Relaxed structures from a DFT study of NH3 adsorbed on a free sheet of graphene

They can include metastable forms and reference structures, such as a clean host or a free molecule. Learned potentials proposed many of the starting structures, and made any amorphous part.

A slab (C50H3N), relaxed in r2SCAN+rVV10 with the first atom held:
54
Lattice="12.2736 0 0 -6.1368 10.6293 0 0 0 17" pbc="T T F"
C 0 0 5.001
C 2.455 0.001 4.986
C 4.909 0 4.978
C 7.364 0 4.982
C 9.819 0 4.992
C 0 1.417 4.993
C 2.455 1.417 4.978
C 4.909 1.417 4.973
C 7.364 1.417 4.981
C 9.819 1.417 4.99
C -1.227 2.126 4.99
C 1.228 2.125 4.981
C 3.681 2.125 4.967
C 6.136 2.125 4.975
C 8.591 2.126 4.984
C -1.228 3.543 4.984
C 1.227 3.542 4.972
C 3.682 3.542 4.961
C 6.137 3.542 4.974
C 8.591 3.543 4.982
C -2.455 4.252 4.983
C 0 4.251 4.978
C 2.455 4.251 4.962
C 4.909 4.251 4.969
C 7.364 4.251 4.979
C -2.455 5.669 4.982
C 0 5.669 4.977
C 2.455 5.668 4.97
C 4.909 5.669 4.976
C 7.364 5.669 4.982
C -3.682 6.378 4.984
C -1.228 6.378 4.98
C 1.227 6.378 4.975
C 3.682 6.378 4.976
C 6.137 6.378 4.983
C -3.682 7.795 4.987
C -1.228 7.795 4.981
C 1.227 7.795 4.979
C 3.682 7.795 4.984
C 6.137 7.795 4.99
C -4.91 8.504 4.992
C -2.455 8.504 4.984
C 0 8.504 4.98
C 2.454 8.503 4.983
C 4.909 8.504 4.992
C -4.909 9.921 4.995
C -2.455 9.921 4.983
C -0.001 9.921 4.98
C 2.454 9.921 4.986
C 4.909 9.921 4.997
H 2.042 3.915 7.805
H 3.662 3.939 7.847
N 2.85 3.424 8.169
H 2.823 3.53 9.176

A slab (C50H3N), relaxed in r2SCAN+rVV10 with the first atom held:
54
Lattice="12.2736 0 0 -6.1368 10.6293 0 0 0 17" pbc="T T F"
C 0 0 5.001
C 2.454 0.001 4.989
C 4.909 0 4.988
C 7.364 0 4.996
C 9.819 0 5.001
C 0 1.417 4.997
C 2.454 1.417 4.98
C 4.909 1.417 4.979
C 7.364 1.417 4.994
C 9.819 1.417 5
C -1.227 2.126 5
C 1.227 2.125 4.989
C 3.681 2.125 4.972
C 6.137 2.126 4.987
C 8.592 2.126 4.998
C -1.227 3.543 4.998
C 1.227 3.542 4.991
C 3.682 3.542 4.979
C 6.137 3.543 4.99
C 8.592 3.543 4.997
C -2.455 4.251 4.999
C 0 4.251 4.996
C 2.454 4.251 4.988
C 4.909 4.251 4.987
C 7.364 4.252 4.995
C -2.455 5.669 4.999
C 0 5.668 4.997
C 2.454 5.668 4.994
C 4.909 5.669 4.994
C 7.364 5.669 4.998
C -3.682 6.377 4.999
C -1.228 6.377 4.998
C 1.227 6.377 4.997
C 3.682 6.377 4.996
C 6.137 6.378 4.998
C -3.682 7.795 4.999
C -1.228 7.794 4.997
C 1.227 7.794 4.998
C 3.682 7.795 4.999
C 6.137 7.795 5
C -4.91 8.504 5
C -2.455 8.503 4.997
C 0 8.503 4.997
C 2.454 8.503 4.999
C 4.909 8.503 5.001
C -4.91 9.921 4.997
C -2.456 9.921 4.991
C 0 9.92 4.994
C 2.455 9.92 4.999
C 4.91 9.921 5.002
H 4.261 1.335 7.803
H 3.991 2.933 7.792
N 3.676 2.061 8.202
H 3.907 2.106 9.188

A slab (C50H3N), relaxed in r2SCAN+rVV10 with the first atom held:
54
Lattice="12.2736 0 0 -6.1368 10.6293 0 0 0 17" pbc="T T F"
C 0 0 5.001
C 2.455 0 5.002
C 4.909 0 5.003
C 7.364 0 5.001
C 9.819 0 5.001
C 0 1.417 5.002
C 2.455 1.417 5.003
C 4.909 1.417 5.002
C 7.364 1.417 4.997
C 9.819 1.417 4.998
C -1.227 2.126 5
C 1.227 2.126 5.003
C 3.682 2.126 5.002
C 6.137 2.126 4.997
C 8.591 2.126 4.993
C -1.227 3.543 4.999
C 1.227 3.543 5.004
C 3.682 3.543 5.001
C 6.137 3.544 4.99
C 8.591 3.544 4.986
C -2.455 4.253 4.993
C 0 4.252 5.003
C 2.455 4.252 5.004
C 4.909 4.253 4.996
C 7.364 4.253 4.981
C -2.455 5.67 4.995
C 0 5.669 5.003
C 2.455 5.669 5.003
C 4.91 5.67 4.996
C 7.364 5.67 4.983
C -3.683 6.378 4.99
C -1.228 6.378 5.001
C 1.227 6.378 5.004
C 3.682 6.378 5.001
C 6.137 6.378 4.99
C -3.682 7.795 4.996
C -1.228 7.795 5.002
C 1.227 7.795 5.004
C 3.682 7.795 5.001
C 6.137 7.795 4.996
C -4.91 8.503 4.997
C -2.455 8.503 5.001
C 0 8.504 5.004
C 2.455 8.504 5.003
C 4.91 8.503 5
C -4.909 9.92 5
C -2.455 9.921 5.003
C 0 9.921 5.003
C 2.455 9.921 5.002
C 4.91 9.921 5.001
H 8.65 4.204 7.764
H 7.043 4.034 7.88
N 7.822 4.602 8.193
H 7.91 4.449 9.19

A slab (C50H3N), relaxed in r2SCAN+rVV10 with the first atom held:
54
Lattice="12.2736 0 0 -6.1368 10.6293 0 0 0 17" pbc="T T F"
C 0 0 5.001
C 2.455 0 4.989
C 4.91 0 4.982
C 7.364 0 4.986
C 9.819 0 4.994
C 0 1.417 4.998
C 2.455 1.417 4.991
C 4.91 1.417 4.985
C 7.364 1.417 4.986
C 9.819 1.417 4.992
C -1.227 2.126 4.993
C 1.227 2.126 4.994
C 3.682 2.126 4.987
C 6.137 2.126 4.985
C 8.592 2.126 4.987
C -1.227 3.543 4.986
C 1.227 3.543 4.989
C 3.682 3.543 4.987
C 6.137 3.543 4.984
C 8.592 3.543 4.983
C -2.455 4.252 4.98
C 0 4.252 4.985
C 2.455 4.252 4.987
C 4.91 4.252 4.985
C 7.365 4.252 4.981
C -2.454 5.669 4.972
C -0.001 5.669 4.98
C 2.455 5.669 4.985
C 4.91 5.669 4.985
C 7.365 5.669 4.977
C -3.681 6.377 4.97
C -1.228 6.377 4.973
C 1.227 6.377 4.982
C 3.682 6.377 4.987
C 6.137 6.377 4.983
C -3.682 7.794 4.97
C -1.227 7.794 4.971
C 1.227 7.794 4.983
C 3.682 7.794 4.989
C 6.137 7.794 4.987
C -4.909 8.503 4.984
C -2.455 8.503 4.97
C 0 8.503 4.978
C 2.455 8.503 4.988
C 4.909 8.503 4.993
C -4.909 9.921 4.993
C -2.455 9.92 4.979
C 0 9.92 4.982
C 2.455 9.92 4.989
C 4.91 9.92 4.997
H -2.087 8.217 7.834
H -3.654 7.806 7.872
N -2.731 7.507 8.165
H -2.72 7.558 9.177

A slab (C50H3N), relaxed in r2SCAN+rVV10 with the first atom held:
54
Lattice="12.2736 0 0 -6.1368 10.6293 0 0 0 17" pbc="T T F"
C 0 0 5.001
C 2.455 0 4.995
C 4.909 0 4.989
C 7.364 0 4.986
C 9.819 0 4.992
C 0 1.417 4.995
C 2.455 1.417 4.994
C 4.909 1.417 4.988
C 7.364 1.417 4.981
C 9.819 1.417 4.985
C -1.228 2.126 4.986
C 1.227 2.126 4.993
C 3.682 2.126 4.99
C 6.137 2.126 4.982
C 8.591 2.126 4.976
C -1.228 3.544 4.977
C 1.227 3.543 4.989
C 3.682 3.543 4.989
C 6.137 3.544 4.979
C 8.592 3.544 4.965
C -2.455 4.253 4.965
C 0 4.252 4.982
C 2.455 4.252 4.989
C 4.909 4.252 4.984
C 7.364 4.253 4.97
C -2.455 5.67 4.968
C 0 5.669 4.981
C 2.455 5.669 4.988
C 4.91 5.669 4.986
C 7.365 5.67 4.974
C -3.682 6.378 4.973
C -1.228 6.378 4.976
C 1.227 6.378 4.986
C 3.682 6.378 4.989
C 6.137 6.378 4.984
C -3.682 7.794 4.983
C -1.228 7.795 4.982
C 1.227 7.795 4.987
C 3.682 7.795 4.991
C 6.137 7.795 4.99
C -4.909 8.503 4.991
C -2.455 8.503 4.985
C 0 8.503 4.986
C 2.455 8.504 4.99
C 4.91 8.503 4.994
C -4.909 9.92 4.998
C -2.455 9.92 4.99
C 0 9.921 4.987
C 2.455 9.921 4.989
C 4.909 9.921 4.997
H 8.076 4.041 7.786
H 9.691 3.947 7.879
N 8.894 4.505 8.164
H 8.831 4.424 9.172
